Relaxed structures from a DFT study of an adlayer of CH2CHCH2 on Ir(211)

They can include metastable forms and reference structures, such as a clean host or a free molecule. Learned potentials proposed many of the starting structures, and made any amorphous part.

A slab (C12H20Ir72), relaxed in rev-vdW-DF2 with the first 36 atoms held:
104
Lattice="10.5678 0 0 -2.1136 10.3543 0 0 0 27.5" pbc="T T F"
Ir 9.511 0.863 6
Ir 7.397 2.589 6
Ir 5.284 4.314 6
Ir 3.17 6.04 6
Ir 1.057 7.766 6
Ir -1.057 9.492 6
Ir 3.523 0 6.788
Ir 1.409 1.726 6.788
Ir -0.705 3.451 6.788
Ir 7.75 5.177 6.788
Ir 5.636 6.903 6.788
Ir 3.523 8.629 6.788
Ir 5.988 0.863 7.575
Ir 3.875 2.589 7.575
Ir 1.761 4.314 7.575
Ir -0.352 6.04 7.575
Ir 8.102 7.766 7.575
Ir 5.988 9.492 7.575
Ir 0 0 8.363
Ir 8.454 1.726 8.363
Ir 6.341 3.451 8.363
Ir 4.227 5.177 8.363
Ir 2.114 6.903 8.363
Ir 0 8.629 8.363
Ir 2.466 0.863 9.151
Ir 0.352 2.589 9.151
Ir 8.806 4.314 9.151
Ir 6.693 6.04 9.151
Ir 4.579 7.766 9.151
Ir 2.466 9.492 9.151
Ir 7.045 0 9.938
Ir 4.932 1.726 9.938
Ir 2.818 3.451 9.938
Ir 0.705 5.177 9.938
Ir -1.409 6.903 9.938
Ir 7.045 8.629 9.938
Ir 9.499 0.846 10.71
Ir 7.384 2.568 10.71
Ir 5.271 4.292 10.709
Ir 3.163 6.024 10.702
Ir 1.045 7.754 10.702
Ir -1.079 9.475 10.711
Ir 1.383 1.732 11.496
Ir 9.848 3.429 11.504
Ir 7.748 5.152 11.482
Ir 5.632 6.881 11.459
Ir 3.51 8.612 11.45
Ir 1.391 10.34 11.457
Ir 5.986 0.888 12.3
Ir 3.893 2.594 12.276
Ir 1.768 4.327 12.312
Ir -0.353 6.048 12.27
Ir 8.106 7.779 12.325
Ir 6.004 9.493 12.282
Ir 0.008 -0.001 13.089
Ir 8.442 1.699 13.067
Ir 6.341 3.456 13.097
Ir 4.241 5.187 13.125
Ir 2.118 6.913 13.091
Ir 0.013 8.647 13.099
Ir 4.538 7.743 13.744
Ir 2.471 0.845 13.761
Ir 6.697 5.997 13.767
Ir 2.459 9.482 13.77
Ir 0.339 2.553 13.931
Ir 8.787 4.3 13.856
Ir 2.799 3.406 14.547
Ir 4.922 1.666 14.582
Ir 0.754 5.223 14.555
Ir 9.134 6.918 14.574
Ir 6.939 8.517 14.595
Ir 4.879 10.252 14.553
H 9.765 0.992 15.823
C -0.072 1.791 15.92
H 7.92 2.749 15.857
C 8.65 3.564 15.856
C -0.541 3.122 16.073
H 1.905 7.142 16.077
H -0.065 8.683 16.102
C 1.276 6.273 16.308
C -0.733 7.846 16.339
H 0.861 1.506 16.414
C 5.381 2.343 16.539
H 5.912 3.302 16.513
H 8.34 4.4 16.499
C 3.955 2.409 16.637
C 3.205 3.651 16.585
H 0.135 3.827 16.567
C -0.124 6.562 16.559
H 5.402 7.434 16.616
C 6.417 7.845 16.587
C 6.587 9.257 16.648
C 5.431 10.178 16.591
H 3.797 4.565 16.742
H 7.793 0.834 16.947
H 3.422 1.517 16.98
H 1.748 5.593 17.023
H 7.176 7.185 17.01
H -1.555 8.114 17.008
H 7.538 9.654 17.021
H 5.878 1.562 17.115
H 4.54 9.791 17.114
H 2.276 3.64 17.17
H -0.678 5.847 17.176

A slab (C12H20Ir72), relaxed in rev-vdW-DF2 with the first 36 atoms held:
104
Lattice="10.5678 0 0 -2.1136 10.3543 0 0 0 27.5" pbc="T T F"
Ir 9.511 0.863 6
Ir 7.397 2.589 6
Ir 5.284 4.314 6
Ir 3.17 6.04 6
Ir 1.057 7.766 6
Ir -1.057 9.492 6
Ir 3.523 0 6.788
Ir 1.409 1.726 6.788
Ir -0.705 3.451 6.788
Ir 7.75 5.177 6.788
Ir 5.636 6.903 6.788
Ir 3.523 8.629 6.788
Ir 5.988 0.863 7.575
Ir 3.875 2.589 7.575
Ir 1.761 4.314 7.575
Ir -0.352 6.04 7.575
Ir 8.102 7.766 7.575
Ir 5.988 9.492 7.575
Ir 0 0 8.363
Ir 8.454 1.726 8.363
Ir 6.341 3.451 8.363
Ir 4.227 5.177 8.363
Ir 2.114 6.903 8.363
Ir 0 8.629 8.363
Ir 2.466 0.863 9.151
Ir 0.352 2.589 9.151
Ir 8.806 4.314 9.151
Ir 6.693 6.04 9.151
Ir 4.579 7.766 9.151
Ir 2.466 9.492 9.151
Ir 7.045 0 9.938
Ir 4.932 1.726 9.938
Ir 2.818 3.451 9.938
Ir 0.705 5.177 9.938
Ir -1.409 6.903 9.938
Ir 7.045 8.629 9.938
Ir 9.49 0.847 10.704
Ir 7.38 2.576 10.71
Ir 5.269 4.294 10.718
Ir 3.159 6.017 10.709
Ir 1.047 7.752 10.702
Ir -1.068 9.479 10.703
Ir 1.392 1.712 11.457
Ir 9.829 3.452 11.495
Ir 7.739 5.164 11.502
Ir 5.633 6.878 11.482
Ir 3.513 8.607 11.453
Ir 1.395 10.343 11.456
Ir 5.984 0.88 12.283
Ir 3.879 2.596 12.331
Ir 1.783 4.317 12.273
Ir -0.351 6.055 12.309
Ir 8.101 7.769 12.274
Ir 6.01 9.501 12.295
Ir 0 0.013 13.104
Ir 8.454 1.715 13.081
Ir 6.336 3.434 13.07
Ir 4.232 5.193 13.095
Ir 2.125 6.907 13.12
Ir 0.008 8.641 13.096
Ir 2.448 9.45 13.745
Ir 2.415 0.852 13.758
Ir 0.354 2.573 13.762
Ir 4.579 7.763 13.782
Ir 8.792 4.28 13.935
Ir 6.673 6.024 13.856
Ir 0.685 5.128 14.538
Ir 4.84 1.605 14.597
Ir 2.803 3.436 14.586
Ir -1.352 6.956 14.563
Ir 6.985 8.633 14.571
Ir 4.835 10.281 14.552
H 7.671 2.672 15.808
H 5.848 4.434 15.84
C 6.574 5.253 15.845
C 8.408 3.463 15.911
C 7.953 4.799 16.057
H -0.204 8.887 16.088
H 8.266 10.32 16.233
C -0.784 7.985 16.319
H 9.344 3.169 16.393
H 3.791 5.255 16.356
C 7.663 9.418 16.4
C 3.402 4.237 16.472
H 6.266 6.074 16.507
C 6.788 0.441 16.589
C 4.312 0.971 16.598
C 5.667 1.404 16.645
C 1.095 5.258 16.587
H 8.634 5.494 16.558
C 8.374 8.174 16.566
H 1.995 10.251 16.632
C 1.993 4.106 16.655
H 1.596 6.22 16.781
H 7.739 0.869 16.934
H 3.525 1.586 17.036
H 5.887 2.414 17.01
H 4.065 3.561 17.013
H -0.267 7.3 16.997
H 1.593 3.176 17.075
H 7.86 7.402 17.147
H 6.825 9.564 17.084
H 4.463 9.846 17.111
H 0.173 5.148 17.175

A slab (C15H25Ir72), relaxed in rev-vdW-DF2 with the first 36 atoms held:
112
Lattice="10.5678 0 0 -2.1136 10.3543 0 0 0 27.5" pbc="T T F"
Ir 9.511 0.863 6
Ir 7.397 2.589 6
Ir 5.284 4.314 6
Ir 3.17 6.04 6
Ir 1.057 7.766 6
Ir -1.057 9.492 6
Ir 3.523 0 6.788
Ir 1.409 1.726 6.788
Ir -0.705 3.451 6.788
Ir 7.75 5.177 6.788
Ir 5.636 6.903 6.788
Ir 3.523 8.629 6.788
Ir 5.988 0.863 7.575
Ir 3.875 2.589 7.575
Ir 1.761 4.314 7.575
Ir -0.352 6.04 7.575
Ir 8.102 7.766 7.575
Ir 5.988 9.492 7.575
Ir 0 0 8.363
Ir 8.454 1.726 8.363
Ir 6.341 3.451 8.363
Ir 4.227 5.177 8.363
Ir 2.114 6.903 8.363
Ir 0 8.629 8.363
Ir 2.466 0.863 9.151
Ir 0.352 2.589 9.151
Ir 8.806 4.314 9.151
Ir 6.693 6.04 9.151
Ir 4.579 7.766 9.151
Ir 2.466 9.492 9.151
Ir 7.045 0 9.938
Ir 4.932 1.726 9.938
Ir 2.818 3.451 9.938
Ir 0.705 5.177 9.938
Ir -1.409 6.903 9.938
Ir 7.045 8.629 9.938
Ir 9.508 0.845 10.701
Ir 7.397 2.58 10.691
Ir 5.277 4.3 10.693
Ir 3.159 6.03 10.694
Ir 1.045 7.759 10.707
Ir -1.073 9.473 10.715
Ir 1.393 1.72 11.529
Ir 9.862 3.429 11.502
Ir 7.752 5.149 11.482
Ir 5.636 6.884 11.452
Ir 3.489 8.623 11.485
Ir 1.394 10.337 11.5
Ir 5.999 0.875 12.281
Ir 3.869 2.596 12.269
Ir 1.766 4.314 12.32
Ir -0.363 6.043 12.297
Ir 8.12 7.765 12.35
Ir 6.015 9.48 12.274
Ir 8.447 1.696 13.033
Ir 6.325 3.447 13.074
Ir 4.243 5.196 13.082
Ir 2.113 6.882 13.074
Ir -0.005 8.617 13.066
Ir -2.103 10.344 13.076
Ir 4.564 7.734 13.727
Ir 2.492 0.862 13.847
Ir 8.764 4.269 13.834
Ir 6.682 5.992 13.758
Ir 0.352 2.544 13.925
Ir 2.481 9.469 13.903
Ir 4.978 1.747 14.541
Ir 4.951 10.307 14.537
Ir 2.865 3.525 14.602
Ir 0.712 5.186 14.573
Ir 9.121 6.882 14.637
Ir 6.929 8.505 14.614
H 9.643 0.888 15.646
H 7.732 2.563 15.617
H 1.297 7.893 15.653
C -0.253 1.719 15.847
C 8.415 3.405 15.752
C 2.074 8.624 15.835
C 2.485 0.191 15.862
H -0.466 9.845 15.918
H 4.513 5.154 16.013
C 1.708 9.974 16.049
C 9.769 3.004 16.058
H 6.074 3.428 16.311
C 3.676 4.508 16.307
H 2.976 8.236 16.318
H 0.618 1.471 16.447
C 5.337 2.627 16.416
H 7.999 4.184 16.4
H 2.337 1.055 16.515
H 5.19 7.498 16.519
H 4.539 0.234 16.6
C 3.989 3.15 16.614
C 0.751 5.712 16.623
C 6.232 7.834 16.551
C 5.36 10.201 16.603
H -0.195 3.679 16.652
C -0.64 6.152 16.702
C -1.053 7.511 16.652
H -0.276 8.269 16.731
C 6.478 9.232 16.674
H 1.49 6.493 16.828
H 2.916 5.007 16.9
H 7.741 0.84 16.99
H 6.904 7.1 16.998
H 5.663 1.869 17.141
H 9.199 5.423 17.057
H 7.428 9.571 17.102
H 4.449 9.835 17.109
H 0.974 4.831 17.24
H 8.607 7.777 17.192
H 3.305 2.583 17.253

A slab (C15H25Ir72), relaxed in rev-vdW-DF2 with the first 36 atoms held:
112
Lattice="10.5678 0 0 -2.1136 10.3543 0 0 0 27.5" pbc="T T F"
Ir 9.511 0.863 6
Ir 7.397 2.589 6
Ir 5.284 4.314 6
Ir 3.17 6.04 6
Ir 1.057 7.766 6
Ir -1.057 9.492 6
Ir 3.523 0 6.788
Ir 1.409 1.726 6.788
Ir -0.705 3.451 6.788
Ir 7.75 5.177 6.788
Ir 5.636 6.903 6.788
Ir 3.523 8.629 6.788
Ir 5.988 0.863 7.575
Ir 3.875 2.589 7.575
Ir 1.761 4.314 7.575
Ir -0.352 6.04 7.575
Ir 8.102 7.766 7.575
Ir 5.988 9.492 7.575
Ir 0 0 8.363
Ir 8.454 1.726 8.363
Ir 6.341 3.451 8.363
Ir 4.227 5.177 8.363
Ir 2.114 6.903 8.363
Ir 0 8.629 8.363
Ir 2.466 0.863 9.151
Ir 0.352 2.589 9.151
Ir 8.806 4.314 9.151
Ir 6.693 6.04 9.151
Ir 4.579 7.766 9.151
Ir 2.466 9.492 9.151
Ir 7.045 0 9.938
Ir 4.932 1.726 9.938
Ir 2.818 3.451 9.938
Ir 0.705 5.177 9.938
Ir -1.409 6.903 9.938
Ir 7.045 8.629 9.938
Ir 9.506 0.844 10.703
Ir 7.398 2.582 10.696
Ir 5.278 4.302 10.697
Ir 3.159 6.031 10.694
Ir 1.043 7.76 10.705
Ir -1.073 9.475 10.72
Ir 1.396 1.714 11.519
Ir 9.858 3.431 11.501
Ir 7.757 5.147 11.498
Ir 5.636 6.885 11.454
Ir 3.485 8.626 11.482
Ir 1.391 10.343 11.495
Ir 5.993 0.886 12.28
Ir 3.866 2.594 12.274
Ir 1.773 4.313 12.3
Ir -0.364 6.044 12.291
Ir 6.01 9.485 12.271
Ir 8.113 7.766 12.355
Ir 8.453 1.702 13.046
Ir 6.319 3.449 13.073
Ir 4.228 5.189 13.101
Ir 2.11 6.884 13.08
Ir 0 8.61 13.068
Ir 8.452 10.347 13.091
Ir 4.552 7.73 13.723
Ir 6.66 6 13.758
Ir 2.454 0.838 13.851
Ir 0.362 2.572 13.855
Ir 8.759 4.268 13.877
Ir 2.501 9.48 13.86
Ir 4.961 1.743 14.544
Ir 4.958 10.338 14.531
Ir 2.81 3.489 14.596
Ir 0.722 5.228 14.561
Ir 9.122 6.892 14.635
Ir 6.908 8.521 14.613
H 7.606 2.566 15.635
H 1.607 7.918 15.715
C 2.282 0.043 15.833
C 8.179 3.476 15.803
H -0.545 9.568 15.773
H 9.864 1.203 15.894
C -0.193 2.17 15.88
C 2.2 8.803 15.869
C 9.56 3.346 16.068
C 1.559 10.05 16.076
H 5.899 3.514 16.334
H 7.647 4.27 16.332
H 4.109 5.08 16.349
C 5.287 2.616 16.428
H 4.992 7.689 16.438
H 3.141 8.636 16.397
H 1.924 0.836 16.495
H 0.707 2.194 16.501
C 3.384 4.266 16.48
C 0.839 5.962 16.539
C -0.242 6.952 16.547
C 6.067 7.889 16.51
H 4.269 0.434 16.616
C 3.887 2.939 16.622
H -0.541 4.165 16.603
C 5.451 10.317 16.582
H 1.831 6.399 16.704
H 0.046 7.995 16.668
C 6.475 9.246 16.663
C 8.954 6.681 16.775
H 7.938 0.942 16.912
H 6.62 7.065 16.952
H 5.721 1.885 17.122
H 3.254 2.213 17.14
H 2.531 4.516 17.105
H 8.631 5.689 17.101
H 7.441 9.474 17.133
H 4.532 10.069 17.145
H 8.395 7.497 17.23
H 0.694 5.149 17.27

A slab (C15H25Ir72), relaxed in rev-vdW-DF2 with the first 36 atoms held:
112
Lattice="10.5678 0 0 -2.1136 10.3543 0 0 0 27.5" pbc="T T F"
Ir 9.511 0.863 6
Ir 7.397 2.589 6
Ir 5.284 4.314 6
Ir 3.17 6.04 6
Ir 1.057 7.766 6
Ir -1.057 9.492 6
Ir 3.523 0 6.788
Ir 1.409 1.726 6.788
Ir -0.705 3.451 6.788
Ir 7.75 5.177 6.788
Ir 5.636 6.903 6.788
Ir 3.523 8.629 6.788
Ir 5.988 0.863 7.575
Ir 3.875 2.589 7.575
Ir 1.761 4.314 7.575
Ir -0.352 6.04 7.575
Ir 8.102 7.766 7.575
Ir 5.988 9.492 7.575
Ir 0 0 8.363
Ir 8.454 1.726 8.363
Ir 6.341 3.451 8.363
Ir 4.227 5.177 8.363
Ir 2.114 6.903 8.363
Ir 0 8.629 8.363
Ir 2.466 0.863 9.151
Ir 0.352 2.589 9.151
Ir 8.806 4.314 9.151
Ir 6.693 6.04 9.151
Ir 4.579 7.766 9.151
Ir 2.466 9.492 9.151
Ir 7.045 0 9.938
Ir 4.932 1.726 9.938
Ir 2.818 3.451 9.938
Ir 0.705 5.177 9.938
Ir -1.409 6.903 9.938
Ir 7.045 8.629 9.938
Ir 9.496 0.854 10.698
Ir 7.38 2.577 10.709
Ir 5.267 4.3 10.72
Ir 3.162 6.02 10.711
Ir 1.051 7.752 10.703
Ir -1.068 9.48 10.701
Ir 1.396 1.715 11.457
Ir 9.832 3.452 11.492
Ir 7.739 5.166 11.502
Ir 5.622 6.887 11.512
Ir 3.521 8.6 11.474
Ir 1.397 10.341 11.455
Ir 5.982 0.881 12.275
Ir 3.875 2.602 12.341
Ir 1.783 4.312 12.284
Ir -0.356 6.054 12.303
Ir 8.101 7.765 12.272
Ir 6.005 9.488 12.293
Ir -0.002 0.009 13.101
Ir 8.457 1.708 13.073
Ir 6.334 3.44 13.063
Ir 4.227 5.183 13.085
Ir 2.112 6.896 13.091
Ir 0.007 8.639 13.098
Ir 2.444 9.466 13.742
Ir 2.419 0.841 13.756
Ir 0.346 2.561 13.754
Ir 8.79 4.279 13.927
Ir 6.692 6.027 13.853
Ir 4.563 7.782 13.898
Ir 0.695 5.123 14.547
Ir 4.861 10.331 14.542
Ir 4.844 1.61 14.596
Ir 2.782 3.418 14.614
Ir -1.34 6.949 14.568
Ir 7.028 8.656 14.568
H 7.564 2.656 15.709
C 6.607 5.253 15.844
C 8.349 3.39 15.856
H 5.837 4.47 15.861
H 4.279 6.228 15.861
H 1.997 7.427 15.943
C 7.968 4.741 16.04
C 4.185 7.315 15.953
H -0.132 8.783 16.162
H 8.382 10.28 16.234
H 9.257 3.007 16.329
C -0.751 7.899 16.359
C 7.741 9.403 16.399
H 6.361 6.078 16.521
C 6.836 0.49 16.576
C 4.344 0.906 16.575
C 5.675 1.406 16.649
C 1.841 3.659 16.648
C 0.856 4.757 16.618
H 8.669 5.391 16.572
C 2.88 7.654 16.553
H 5.013 7.686 16.579
C 8.41 8.135 16.583
H 2.094 10.178 16.579
C 3.234 3.943 16.651
H 3.517 4.991 16.762
H 7.775 0.95 16.911
H 1.49 2.656 16.92
H 3.518 1.455 17.026
H 5.846 2.418 17.035
H -0.115 4.482 17.049
H -0.274 7.171 17.023
H 3.928 3.255 17.128
H 1.245 5.67 17.093
H 6.903 9.59 17.076
H 4.551 9.888 17.094
H 7.863 7.378 17.153
C 2.709 8.125 17.8
H 1.714 8.301 18.214
H 3.558 8.346 18.454

A slab (C18H30Ir72), relaxed in rev-vdW-DF2 with the first 36 atoms held:
120
Lattice="10.5678 0 0 -2.1136 10.3543 0 0 0 27.5" pbc="T T F"
Ir 9.511 0.863 6
Ir 7.397 2.589 6
Ir 5.284 4.314 6
Ir 3.17 6.04 6
Ir 1.057 7.766 6
Ir -1.057 9.492 6
Ir 3.523 0 6.788
Ir 1.409 1.726 6.788
Ir -0.705 3.451 6.788
Ir 7.75 5.177 6.788
Ir 5.636 6.903 6.788
Ir 3.523 8.629 6.788
Ir 5.988 0.863 7.575
Ir 3.875 2.589 7.575
Ir 1.761 4.314 7.575
Ir -0.352 6.04 7.575
Ir 8.102 7.766 7.575
Ir 5.988 9.492 7.575
Ir 0 0 8.363
Ir 8.454 1.726 8.363
Ir 6.341 3.451 8.363
Ir 4.227 5.177 8.363
Ir 2.114 6.903 8.363
Ir 0 8.629 8.363
Ir 2.466 0.863 9.151
Ir 0.352 2.589 9.151
Ir 8.806 4.314 9.151
Ir 6.693 6.04 9.151
Ir 4.579 7.766 9.151
Ir 2.466 9.492 9.151
Ir 7.045 0 9.938
Ir 4.932 1.726 9.938
Ir 2.818 3.451 9.938
Ir 0.705 5.177 9.938
Ir -1.409 6.903 9.938
Ir 7.045 8.629 9.938
Ir 9.502 0.855 10.692
Ir 7.394 2.583 10.697
Ir 5.275 4.307 10.692
Ir 3.166 6.034 10.696
Ir 1.048 7.758 10.692
Ir -1.061 9.486 10.696
Ir 1.402 1.715 11.493
Ir 9.84 3.434 11.521
Ir 7.742 5.166 11.493
Ir 5.613 6.886 11.521
Ir 3.515 8.618 11.493
Ir 1.386 10.337 11.521
Ir 5.975 0.874 12.309
Ir 3.88 2.573 12.291
Ir 1.748 4.325 12.309
Ir -0.347 6.024 12.291
Ir 8.089 7.777 12.309
Ir 5.994 9.476 12.291
Ir 6.324 3.44 13.029
Ir 2.097 6.891 13.028
Ir 8.437 10.342 13.029
Ir 8.445 1.697 13.053
Ir 4.218 5.148 13.053
Ir -0.009 8.6 13.053
Ir 0.366 2.586 13.807
Ir 6.707 6.037 13.807
Ir 2.48 9.488 13.807
Ir 2.421 0.797 13.918
Ir 8.762 4.248 13.918
Ir 4.535 7.7 13.918
Ir 7.104 0.006 14.565
Ir 4.936 1.71 14.627
Ir 2.877 3.458 14.565
Ir 0.709 5.162 14.627
Ir -1.35 6.909 14.565
Ir 7.05 8.613 14.627
H 7.254 2.678 15.537
H 3.027 6.13 15.537
H -1.199 9.582 15.538
H 9.898 1.192 15.708
H 5.671 4.644 15.709
H 1.445 8.095 15.709
C 0.167 1.877 15.769
C 8.077 3.356 15.763
C 6.509 5.328 15.769
C 3.851 6.808 15.763
C 2.282 8.78 15.769
C -0.376 10.26 15.764
C 1.454 1.26 15.995
C 7.796 4.711 15.995
C 3.569 8.162 15.995
H 8.896 2.916 16.315
H 4.669 6.368 16.315
H 0.443 9.822 16.316
C 7.85 0.195 16.546
H 0.009 2.701 16.455
C 3.624 3.647 16.545
H 6.351 6.152 16.455
C -0.603 7.098 16.545
H 2.124 9.603 16.455
H 2.149 1.825 16.607
C 4.806 2.766 16.586
H 8.491 5.274 16.606
C 0.579 6.218 16.586
H 4.264 8.726 16.606
C 6.919 9.669 16.587
C 4.698 1.365 16.747
C 0.472 4.817 16.747
C 6.813 8.268 16.748
H 8.085 1.238 16.774
H 5.775 3.209 16.812
H 3.86 4.689 16.773
H 1.548 6.662 16.811
H -0.368 8.141 16.773
H 7.888 10.113 16.811
H 3.728 0.945 17.014
H -0.498 4.397 17.014
H 5.843 7.848 17.015
H 5.539 0.84 17.196
H 2.842 3.314 17.247
H 1.313 4.292 17.196
H 9.182 6.766 17.247
H 7.655 7.744 17.195
H 4.955 10.216 17.247

A slab (C18H30Ir72), relaxed in rev-vdW-DF2 with the first 36 atoms held:
120
Lattice="10.5678 0 0 -2.1136 10.3543 0 0 0 27.5" pbc="T T F"
Ir 9.511 0.863 6
Ir 7.397 2.589 6
Ir 5.284 4.314 6
Ir 3.17 6.04 6
Ir 1.057 7.766 6
Ir -1.057 9.492 6
Ir 3.523 0 6.788
Ir 1.409 1.726 6.788
Ir -0.705 3.451 6.788
Ir 7.75 5.177 6.788
Ir 5.636 6.903 6.788
Ir 3.523 8.629 6.788
Ir 5.988 0.863 7.575
Ir 3.875 2.589 7.575
Ir 1.761 4.314 7.575
Ir -0.352 6.04 7.575
Ir 8.102 7.766 7.575
Ir 5.988 9.492 7.575
Ir 0 0 8.363
Ir 8.454 1.726 8.363
Ir 6.341 3.451 8.363
Ir 4.227 5.177 8.363
Ir 2.114 6.903 8.363
Ir 0 8.629 8.363
Ir 2.466 0.863 9.151
Ir 0.352 2.589 9.151
Ir 8.806 4.314 9.151
Ir 6.693 6.04 9.151
Ir 4.579 7.766 9.151
Ir 2.466 9.492 9.151
Ir 7.045 0 9.938
Ir 4.932 1.726 9.938
Ir 2.818 3.451 9.938
Ir 0.705 5.177 9.938
Ir -1.409 6.903 9.938
Ir 7.045 8.629 9.938
Ir 9.508 0.857 10.691
Ir 7.386 2.581 10.697
Ir 5.281 4.309 10.691
Ir 3.159 6.032 10.697
Ir 1.054 7.76 10.691
Ir -1.068 9.484 10.697
Ir 1.387 1.73 11.518
Ir 9.847 3.435 11.493
Ir 7.728 5.182 11.518
Ir 5.62 6.887 11.493
Ir 3.501 8.633 11.518
Ir 1.393 10.338 11.493
Ir 5.968 0.877 12.332
Ir 3.885 2.566 12.286
Ir 1.741 4.329 12.332
Ir -0.342 6.018 12.286
Ir 8.082 7.78 12.332
Ir 5.999 9.469 12.286
Ir 0.001 0.006 13.047
Ir 8.435 1.699 13.015
Ir 6.341 3.457 13.047
Ir 4.208 5.15 13.015
Ir 2.114 6.909 13.047
Ir -0.019 8.602 13.015
Ir 2.466 0.835 13.813
Ir 8.806 4.287 13.813
Ir 4.579 7.738 13.813
Ir 0.358 2.566 13.955
Ir 6.699 6.017 13.955
Ir 2.472 9.468 13.955
Ir 4.989 1.797 14.635
Ir 2.827 3.419 14.563
Ir 0.762 5.248 14.635
Ir -1.4 6.871 14.563
Ir 7.103 8.7 14.635
Ir 4.941 10.322 14.563
H 9.129 1.255 15.511
H 4.902 4.707 15.511
H 0.675 8.159 15.51
C 9.525 2.256 15.671
H 7.535 2.951 15.689
C 8.549 3.343 15.687
C 5.298 5.707 15.671
H 3.307 6.403 15.689
C 4.322 6.795 15.687
C 1.071 9.159 15.671
H -0.92 9.855 15.689
C 0.095 10.246 15.687
C 0.281 2.378 16.125
C 6.622 5.829 16.125
C 2.395 9.28 16.125
H 2.374 0.608 16.495
H 0.816 1.497 16.462
H 8.714 4.058 16.496
H 7.156 4.948 16.462
H 4.488 7.511 16.495
H 2.928 8.399 16.462
H 10.158 0.035 16.609
C 5.583 2.456 16.602
H 0.572 3.293 16.626
C 3.228 3.343 16.642
H 5.931 3.487 16.609
C 1.356 5.907 16.603
H 6.913 6.744 16.626
C -1 6.795 16.642
H 1.704 6.937 16.61
C 7.697 9.359 16.602
H 2.686 10.195 16.627
C 5.341 10.246 16.642
C 4.191 2.248 16.714
C -0.037 5.699 16.714
C 6.305 9.15 16.714
H 7.887 0.848 16.97
H 3.66 4.3 16.97
H -0.567 7.751 16.97
H 6.25 1.765 17.108
H 2.021 5.215 17.108
H 8.364 8.668 17.108
H 3.847 1.312 17.155
H 2.315 3.131 17.209
H -0.381 4.764 17.154
H 8.656 6.584 17.209
H 5.961 8.215 17.155
H 4.429 10.034 17.209

A slab (C18H30Ir72), relaxed in rev-vdW-DF2 with the first 36 atoms held:
120
Lattice="10.5678 0 0 -2.1136 10.3543 0 0 0 27.5" pbc="T T F"
Ir 9.511 0.863 6
Ir 7.397 2.589 6
Ir 5.284 4.314 6
Ir 3.17 6.04 6
Ir 1.057 7.766 6
Ir -1.057 9.492 6
Ir 3.523 0 6.788
Ir 1.409 1.726 6.788
Ir -0.705 3.451 6.788
Ir 7.75 5.177 6.788
Ir 5.636 6.903 6.788
Ir 3.523 8.629 6.788
Ir 5.988 0.863 7.575
Ir 3.875 2.589 7.575
Ir 1.761 4.314 7.575
Ir -0.352 6.04 7.575
Ir 8.102 7.766 7.575
Ir 5.988 9.492 7.575
Ir 0 0 8.363
Ir 8.454 1.726 8.363
Ir 6.341 3.451 8.363
Ir 4.227 5.177 8.363
Ir 2.114 6.903 8.363
Ir 0 8.629 8.363
Ir 2.466 0.863 9.151
Ir 0.352 2.589 9.151
Ir 8.806 4.314 9.151
Ir 6.693 6.04 9.151
Ir 4.579 7.766 9.151
Ir 2.466 9.492 9.151
Ir 7.045 0 9.938
Ir 4.932 1.726 9.938
Ir 2.818 3.451 9.938
Ir 0.705 5.177 9.938
Ir -1.409 6.903 9.938
Ir 7.045 8.629 9.938
Ir 9.502 0.859 10.701
Ir 7.395 2.576 10.711
Ir 5.275 4.31 10.701
Ir 3.168 6.027 10.712
Ir 1.048 7.761 10.701
Ir -1.059 9.479 10.711
Ir 1.395 1.705 11.466
Ir 9.853 3.437 11.487
Ir 7.736 5.157 11.466
Ir 5.626 6.889 11.487
Ir 3.509 8.608 11.466
Ir 1.399 10.34 11.487
Ir 5.977 0.884 12.328
Ir 3.878 2.584 12.297
Ir 1.75 4.335 12.328
Ir -0.349 6.036 12.297
Ir 8.091 7.787 12.328
Ir 5.992 9.487 12.297
Ir 6.32 3.445 13.029
Ir 2.093 6.897 13.029
Ir 8.434 10.348 13.029
Ir 8.475 1.702 13.244
Ir 4.247 5.153 13.245
Ir 0.02 8.605 13.244
Ir 2.413 0.853 13.795
Ir 0.379 2.578 13.799
Ir 8.754 4.305 13.795
Ir 6.72 6.03 13.799
Ir 4.526 7.756 13.795
Ir 2.493 9.481 13.799
Ir 4.903 1.722 14.636
Ir 2.752 3.362 14.602
Ir 0.676 5.173 14.636
Ir 9.093 6.814 14.602
Ir 7.016 8.624 14.636
Ir 4.865 10.265 14.602
C 8.827 2.034 15.399
C 4.6 5.485 15.4
C 0.373 8.936 15.399
H 7.075 3.152 15.524
H 2.848 6.604 15.524
H -1.38 10.054 15.524
C 8.147 3.319 15.564
C 3.921 6.771 15.564
C -0.307 10.221 15.564
C -0.303 2.071 15.705
C 6.038 5.523 15.705
C 1.811 8.974 15.705
H 8.281 1.16 15.82
H 4.054 4.611 15.82
H -0.172 8.062 15.821
H 0.134 1.137 16.024
H 6.476 4.589 16.025
H 2.248 8.04 16.024
H -0.031 2.852 16.418
H 6.31 6.304 16.418
H 2.083 9.755 16.418
H 2.09 0.439 16.456
H 8.431 3.892 16.456
H 4.204 7.343 16.456
C 4.006 1.874 16.686
C 5.347 2.316 16.674
C 2.866 2.814 16.651
C -0.221 5.326 16.686
C 1.121 5.766 16.674
C 9.207 6.267 16.651
C 6.119 8.778 16.686
C 7.46 9.218 16.674
C 4.979 9.719 16.651
H 5.519 3.386 16.783
H 1.295 6.836 16.784
H 7.634 10.289 16.784
H 1.917 2.357 16.957
H 8.258 5.81 16.957
H 4.03 9.261 16.957
H 3.81 0.866 17.053
H 6.113 1.693 17.133
H -0.418 4.318 17.052
H 1.886 5.141 17.133
H 5.922 7.77 17.053
H 8.226 8.595 17.134
H 7.282 0.253 17.275
H 3.055 3.702 17.275
H -1.171 7.156 17.275
